Relaxed surfaces of Ba4Pd3 (I-43d)

Miller indices refer to the conventional cell with roughly a = 9.9 Å. A slab's termination, or an adsorbate's site, needn't be the most stable one. Unless it was free, the lattice is the bulk crystal's, which may come from another functional.

A (100) slab with OH added as an adsorbate (16 Ba, 1 H, 1 O and 12 Pd atoms), relaxed in RPBE with the first 18 atoms held:
30
Lattice="10.0873 0 0 0 10.0873 0 0 0 25.8873" pbc="T T F"
Ba 2.404 4.191 6.889
Ba 6.761 1.829 7.359
Pd 3.539 1.922 8.235
Pd 9.761 2.969 8.279
Ba 0.719 10.038 8.395
Ba 9.451 6.077 8.786
Pd 2.465 6.637 9.023
Pd 7.653 9.147 9.057
Ba 5.645 5.645 9.773
Ba 4.442 9.486 9.773
Pd 5.044 2.522 10.433
Ba 8.167 1.921 11.092
Ba 1.921 3.123 11.092
Pd 1.261 0 11.694
Pd 8.826 5.044 11.694
Ba 1.921 6.964 12.295
Ba 8.167 8.167 12.295
Pd 5.044 7.565 12.955
Ba 5.612 4.257 13.542
Ba 4.548 0.447 13.728
Pd 7.666 1.558 14.324
Pd 2.441 3.877 14.287
Ba 0.639 0.869 14.599
Ba 9.438 4.848 14.956
Pd 6.786 6.77 14.969
Pd 0.22 7.886 15.085
Ba 3.53 7.114 15.993
O 4.614 9.517 16.353
Ba 7.309 9.229 16.467
H 4.213 0.085 16.952

A (100) slab (16 Ba and 12 Pd atoms), relaxed in RPBE with the first 18 atoms held:
28
Lattice="10.0873 0 0 0 10.0873 0 0 0 25.8873" pbc="T T F"
Ba 2.404 4.191 6.889
Ba 6.761 1.829 7.359
Pd 3.539 1.922 8.235
Pd 9.761 2.969 8.279
Ba 0.719 10.038 8.395
Ba 9.451 6.077 8.786
Pd 2.465 6.637 9.023
Pd 7.653 9.147 9.057
Ba 5.645 5.645 9.773
Ba 4.442 9.486 9.773
Pd 5.044 2.522 10.433
Ba 8.167 1.921 11.092
Ba 1.921 3.123 11.092
Pd 1.261 0 11.694
Pd 8.826 5.044 11.694
Ba 1.921 6.964 12.295
Ba 8.167 8.167 12.295
Pd 5.044 7.565 12.955
Ba 5.604 4.231 13.532
Ba 4.657 0.383 13.647
Pd 2.407 4.103 14.312
Pd 7.697 1.46 14.363
Ba 0.757 0.961 14.611
Ba 9.339 4.921 14.962
Pd 6.535 6.821 15.098
Pd 0.372 7.932 15.131
Ba 3.359 6.739 16.036
Ba 7.767 9.056 16.503

A (211) slab with H added as an adsorbate (24 Ba, 1 H and 18 Pd atoms), relaxed in r2SCAN with the first 22 atoms held:
43
Lattice="8.5009 0 0 0 13.8819 0 0 0 27.2912" pbc="T T F"
Ba 0.98 0.188 6.809
Ba 5.23 6.753 6.809
Ba 5.172 1.145 7.96
Ba 0.922 5.796 7.96
Pd 7.488 8.331 7.977
Pd 3.237 12.492 7.977
Pd 2.239 2.512 8.291
Pd 6.489 4.429 8.291
Pd 3.515 7.603 9.151
Pd 7.765 13.22 9.151
Ba 1.123 10.293 9.281
Ba 5.373 10.53 9.281
Ba 8.154 2.62 10.127
Ba 3.903 4.321 10.127
Ba 2.486 0 10.657
Ba 6.737 6.941 10.657
Pd 4.959 1.735 11.639
Pd 0.708 5.206 11.639
Ba 2.486 7.791 12.13
Pd 7.792 9.544 12.14
Pd 3.542 11.279 12.14
Ba 6.737 13.032 12.13
Pd 4.94 6.056 13.27
Pd 0.7 0.819 13.396
Ba 2.549 3.43 13.575
Ba 6.788 3.452 13.671
Ba 5.307 9.466 14.012
Ba 1.038 11.335 14.011
Ba 8.182 6.975 14.696
Ba 3.922 13.802 14.653
Pd 2.242 8.93 15.577
Pd 6.458 11.842 15.617
Pd 0.787 4.17 15.949
Pd 4.94 2.901 16.146
Ba 3.665 6.192 16.263
Ba 7.704 0.705 16.46
Pd 1.866 12.835 16.816
Pd 6.17 8.039 16.894
Ba 8.408 10.073 17.546
Ba 4.146 10.704 17.535
Ba 2.476 2.052 17.904
Ba 7.157 4.492 18.015
H 8.423 2.253 18.612

A (211) slab with H added as an adsorbate (24 Ba, 1 H and 18 Pd atoms), relaxed in r2SCAN with the first 22 atoms held:
43
Lattice="8.5009 0 0 0 13.8819 0 0 0 27.2912" pbc="T T F"
Ba 0.98 0.188 6.809
Ba 5.23 6.753 6.809
Ba 5.172 1.145 7.96
Ba 0.922 5.796 7.96
Pd 7.488 8.331 7.977
Pd 3.237 12.492 7.977
Pd 2.239 2.512 8.291
Pd 6.489 4.429 8.291
Pd 3.515 7.603 9.151
Pd 7.765 13.22 9.151
Ba 1.123 10.293 9.281
Ba 5.373 10.53 9.281
Ba 8.154 2.62 10.127
Ba 3.903 4.321 10.127
Ba 2.486 0 10.657
Ba 6.737 6.941 10.657
Pd 4.959 1.735 11.639
Pd 0.708 5.206 11.639
Ba 2.486 7.791 12.13
Pd 7.792 9.544 12.14
Pd 3.542 11.279 12.14
Ba 6.737 13.032 12.13
Pd 0.681 0.856 13.29
Pd 4.918 6.077 13.307
Ba 2.496 3.438 13.663
Ba 6.767 3.519 13.651
Ba 5.31 9.48 14.014
Ba 1.059 11.343 14.017
Ba 8.2 7.006 14.65
Ba 3.97 13.815 14.653
Pd 2.246 8.947 15.591
Pd 6.498 11.876 15.601
Pd 4.974 2.947 16.138
Ba 7.883 0.789 16.32
Pd 0.804 3.97 16.301
Ba 3.543 6.173 16.323
Pd 6.174 7.977 16.855
Pd 1.972 12.86 16.883
Ba 8.418 10.093 17.545
Ba 4.175 10.706 17.546
H 0.519 2.895 17.705
Ba 7.09 4.888 17.986
Ba 2.934 1.895 18.07

A (100) slab with N added as an adsorbate (16 Ba, 1 N and 12 Pd atoms), relaxed in RPBE with the first 18 atoms held:
29
Lattice="10.0873 0 0 0 10.0873 0 0 0 25.8873" pbc="T T F"
Ba 2.404 4.191 6.889
Ba 6.761 1.829 7.359
Pd 3.539 1.922 8.235
Pd 9.761 2.969 8.279
Ba 0.719 10.038 8.395
Ba 9.451 6.077 8.786
Pd 2.465 6.637 9.023
Pd 7.653 9.147 9.057
Ba 5.645 5.645 9.773
Ba 4.442 9.486 9.773
Pd 5.044 2.522 10.433
Ba 8.167 1.921 11.092
Ba 1.921 3.123 11.092
Pd 1.261 0 11.694
Pd 8.826 5.044 11.694
Ba 1.921 6.964 12.295
Ba 8.167 8.167 12.295
Pd 5.044 7.565 12.955
Ba 4.348 0.57 13.399
Ba 5.636 4.401 13.664
Pd 2.448 3.908 14.166
Pd 7.496 1.725 14.33
Ba 9.48 4.651 14.848
Pd 6.917 7.055 15.041
Pd 9.811 7.657 15.077
Ba 1.196 0.466 15.229
N 3.661 9.691 15.671
Ba 3.307 7.273 15.952
Ba 6.139 9.8 16.406

A (100) slab with N added as an adsorbate (16 Ba, 1 N and 12 Pd atoms), relaxed in RPBE with the first 18 atoms held:
29
Lattice="10.0873 0 0 0 10.0873 0 0 0 25.8873" pbc="T T F"
Ba 2.404 4.191 6.889
Ba 6.761 1.829 7.359
Pd 3.539 1.922 8.235
Pd 9.761 2.969 8.279
Ba 0.719 10.038 8.395
Ba 9.451 6.077 8.786
Pd 2.465 6.637 9.023
Pd 7.653 9.147 9.057
Ba 5.645 5.645 9.773
Ba 4.442 9.486 9.773
Pd 5.044 2.522 10.433
Ba 8.167 1.921 11.092
Ba 1.921 3.123 11.092
Pd 1.261 0 11.694
Pd 8.826 5.044 11.694
Ba 1.921 6.964 12.295
Ba 8.167 8.167 12.295
Pd 5.044 7.565 12.955
Ba 4.596 0.52 13.551
Ba 5.651 4.298 13.572
Pd 7.664 1.412 14.329
Pd 2.58 3.653 14.275
Ba 0.818 0.388 14.729
N 1.448 8.016 14.833
Ba 9.478 4.435 14.852
Pd 6.853 6.847 14.932
Pd 9.61 7.441 15.166
Ba 3.18 6.804 15.948
Ba 7.42 9.141 16.595

A (211) slab with OH added as an adsorbate (16 Ba, 1 H, 1 O and 12 Pd atoms), relaxed in r2SCAN with the first 16 atoms held:
30
Lattice="8.5009 0 0 0 13.8819 0 0 0 23.2839" pbc="T T F"
Ba 2.438 0.02 6.86
Ba 6.689 6.921 6.86
Ba 2.361 8.02 7.979
Ba 6.611 12.803 7.979
Pd 4.733 1.456 8.117
Pd 0.482 5.485 8.117
Pd 7.908 9.323 8.334
Pd 3.658 11.5 8.334
Pd 0.708 0.868 9.135
Pd 4.959 6.073 9.135
Ba 2.458 3.47 9.636
Ba 6.709 3.47 9.636
Ba 5.32 9.561 10.127
Ba 1.07 11.262 10.127
Ba 3.903 0 10.657
Ba 8.154 6.941 10.657
Pd 2.256 8.891 11.592
Pd 6.474 11.923 11.623
Pd 0.72 4.115 11.982
Pd 4.835 3.013 12.14
Ba 3.65 6.224 12.256
Ba 7.76 0.732 12.354
Pd 6.097 8.109 12.939
Pd 1.83 12.816 12.906
Ba 8.366 10.07 13.602
Ba 4.118 10.75 13.601
Ba 2.425 2.065 14.024
Ba 7.133 4.411 14.067
O 8.35 2.179 14.683
H 8.062 1.636 15.426

A (211) slab with C added as an adsorbate (24 Ba, 1 C and 18 Pd atoms), relaxed in r2SCAN with the first 22 atoms held:
43
Lattice="8.5009 0 0 0 13.8819 0 0 0 27.2912" pbc="T T F"
Ba 0.98 0.188 6.809
Ba 5.23 6.753 6.809
Ba 5.172 1.145 7.96
Ba 0.922 5.796 7.96
Pd 7.488 8.331 7.977
Pd 3.237 12.492 7.977
Pd 2.239 2.512 8.291
Pd 6.489 4.429 8.291
Pd 3.515 7.603 9.151
Pd 7.765 13.22 9.151
Ba 1.123 10.293 9.281
Ba 5.373 10.53 9.281
Ba 8.154 2.62 10.127
Ba 3.903 4.321 10.127
Ba 2.486 0 10.657
Ba 6.737 6.941 10.657
Pd 4.959 1.735 11.639
Pd 0.708 5.206 11.639
Ba 2.486 7.791 12.13
Pd 7.792 9.544 12.14
Pd 3.542 11.279 12.14
Ba 6.737 13.032 12.13
Ba 2.605 3.593 13.652
Pd 0.723 0.767 13.847
Ba 6.935 3.374 13.79
Pd 4.967 6.147 13.821
Ba 5.221 9.439 13.987
Ba 0.958 11.346 14.092
Ba 3.931 0.094 14.476
Ba 8.279 6.829 14.494
Pd 6.219 11.77 15.648
C 0.642 4.517 15.712
Pd 2.054 8.87 15.662
Pd 0.862 2.548 15.98
Pd 4.956 2.824 16.182
Pd 5.855 7.358 16.248
Pd 1.625 13.596 16.335
Ba 3.02 5.956 16.613
Ba 7.242 0.416 16.966
Ba 7.851 9.628 17.421
Ba 3.607 10.933 17.4
Ba 7.151 4.766 17.535
Ba 2.883 1.798 18.129

A (211) slab with C added as an adsorbate (24 Ba, 1 C and 18 Pd atoms), relaxed in r2SCAN with the first 22 atoms held:
43
Lattice="8.5009 0 0 0 13.8819 0 0 0 27.2912" pbc="T T F"
Ba 0.98 0.188 6.809
Ba 5.23 6.753 6.809
Ba 5.172 1.145 7.96
Ba 0.922 5.796 7.96
Pd 7.488 8.331 7.977
Pd 3.237 12.492 7.977
Pd 2.239 2.512 8.291
Pd 6.489 4.429 8.291
Pd 3.515 7.603 9.151
Pd 7.765 13.22 9.151
Ba 1.123 10.293 9.281
Ba 5.373 10.53 9.281
Ba 8.154 2.62 10.127
Ba 3.903 4.321 10.127
Ba 2.486 0 10.657
Ba 6.737 6.941 10.657
Pd 4.959 1.735 11.639
Pd 0.708 5.206 11.639
Ba 2.486 7.791 12.13
Pd 7.792 9.544 12.14
Pd 3.542 11.279 12.14
Ba 6.737 13.032 12.13
Pd 0.57 0.969 13.14
Pd 4.952 6.114 13.327
Ba 2.576 3.433 13.632
Ba 6.826 3.499 13.706
Ba 1.071 11.381 13.906
Ba 5.258 9.558 14.104
Ba 8.182 7.061 14.635
Ba 4.172 0.011 15.023
Pd 6.709 11.817 15.693
Pd 2.376 9.208 15.755
Pd 0.802 4.183 16.088
Pd 4.982 3.228 16.18
Ba 8.329 0.69 16.328
Ba 3.585 6.299 16.287
Pd 2.206 11.901 16.764
Pd 6.266 7.894 16.968
C 2.339 13.805 17.061
Ba 0.067 9.921 17.68
Ba 4.607 10.643 17.852
Ba 7.13 4.898 17.965
Ba 2.9 2.202 18.151

A (211) slab with OH added as an adsorbate (24 Ba, 1 H, 1 O and 18 Pd atoms), relaxed in r2SCAN with the first 22 atoms held:
44
Lattice="8.5009 0 0 0 13.8819 0 0 0 27.2912" pbc="T T F"
Ba 0.98 0.188 6.809
Ba 5.23 6.753 6.809
Ba 5.172 1.145 7.96
Ba 0.922 5.796 7.96
Pd 7.488 8.331 7.977
Pd 3.237 12.492 7.977
Pd 2.239 2.512 8.291
Pd 6.489 4.429 8.291
Pd 3.515 7.603 9.151
Pd 7.765 13.22 9.151
Ba 1.123 10.293 9.281
Ba 5.373 10.53 9.281
Ba 8.154 2.62 10.127
Ba 3.903 4.321 10.127
Ba 2.486 0 10.657
Ba 6.737 6.941 10.657
Pd 4.959 1.735 11.639
Pd 0.708 5.206 11.639
Ba 2.486 7.791 12.13
Pd 7.792 9.544 12.14
Pd 3.542 11.279 12.14
Ba 6.737 13.032 12.13
Pd 0.687 0.896 13.279
Ba 6.802 3.517 13.583
Ba 2.561 3.527 13.724
Ba 5.251 9.531 13.997
Ba 1.018 11.352 14.007
Pd 5.081 6.202 14.123
Ba 8.194 7.019 14.561
Ba 3.876 13.811 14.663
Pd 2.125 8.991 15.628
Pd 6.439 11.897 15.582
Pd 4.968 2.682 15.873
Pd 0.641 3.984 16.142
Ba 7.863 0.733 16.266
Pd 5.867 7.734 16.489
Ba 3.085 6.241 16.771
Pd 1.833 12.722 16.881
Ba 8.24 10.039 17.486
Ba 4.048 10.715 17.54
Ba 6.53 4.877 17.736
Ba 2.904 2.36 18.024
O 4.052 4.599 18.767
H 3.873 4.984 19.633

A (211) slab with OH added as an adsorbate (24 Ba, 1 H, 1 O and 18 Pd atoms), relaxed in r2SCAN with the first 22 atoms held:
44
Lattice="8.5009 0 0 0 13.8819 0 0 0 27.2912" pbc="T T F"
Ba 0.98 0.188 6.809
Ba 5.23 6.753 6.809
Ba 5.172 1.145 7.96
Ba 0.922 5.796 7.96
Pd 7.488 8.331 7.977
Pd 3.237 12.492 7.977
Pd 2.239 2.512 8.291
Pd 6.489 4.429 8.291
Pd 3.515 7.603 9.151
Pd 7.765 13.22 9.151
Ba 1.123 10.293 9.281
Ba 5.373 10.53 9.281
Ba 8.154 2.62 10.127
Ba 3.903 4.321 10.127
Ba 2.486 0 10.657
Ba 6.737 6.941 10.657
Pd 4.959 1.735 11.639
Pd 0.708 5.206 11.639
Ba 2.486 7.791 12.13
Pd 7.792 9.544 12.14
Pd 3.542 11.279 12.14
Ba 6.737 13.032 12.13
Pd 0.692 0.911 13.322
Ba 6.777 3.465 13.631
Ba 2.608 3.588 13.86
Ba 5.294 9.513 13.974
Ba 0.989 11.394 13.984
Pd 5.027 6.214 14.168
Ba 8.155 6.937 14.449
Ba 3.893 13.756 14.664
Pd 2.2 8.861 15.203
Pd 6.5 11.854 15.532
Pd 4.939 2.636 16.05
Pd 0.626 3.986 16.232
Ba 7.793 0.67 16.291
Pd 5.874 7.625 16.477
Pd 1.878 12.806 16.888
Ba 2.906 6.53 17.033
Ba 8.491 9.794 17.502
Ba 3.947 10.45 17.561
Ba 6.658 4.857 17.659
Ba 2.77 1.949 17.997
O 2.198 8.71 18.589
H 2.221 8.519 19.534
